Relaxed crystal structures

TaVC (P3m1), relaxed in PBEsol:
{"group": "P3m1", "cell": {"a": 2.995, "c": 4.699}, "sites": [["Ta", "1a", 0, 0, 0], ["V", "1b", "1/3", "2/3", 0.4959], ["C", "1c", "2/3", "1/3", 0.7244]]}

Sc2V2C3 (C2/m), relaxed in r2SCAN:
{"group": "C2/m", "cell": {"a": 10.756, "b": 3.155, "c": 5.338, "beta": 108.47}, "sites": [["Sc", "4i", 0.3886, 0, 0.159], ["V", "4i", 0.1511, 0, 0.3343], ["C", "2a", 0, 0, 0], ["C", "4i", 0.2499, 0, 0.73]]}

Sc2V2C3 (P4/mmm), relaxed in r2SCAN:
{"group": "P4/mmm", "cell": {"a": 4.5, "c": 4.171}, "sites": [["Sc", "1b", 0, 0, 0.5], ["Sc", "1d", 0.5, 0.5, 0.5], ["V", "2f", 0, 0.5, 0], ["C", "1c", 0.5, 0.5, 0], ["C", "2e", 0, 0.5, 0.5]]}

VWC (P3m1), relaxed in r2SCAN:
{"group": "P3m1", "cell": {"a": 2.968, "c": 4.566}, "sites": [["W", "1a", 0, 0, 0], ["V", "1b", "1/3", "2/3", 0.4934], ["C", "1c", "2/3", "1/3", 0.7288]]}
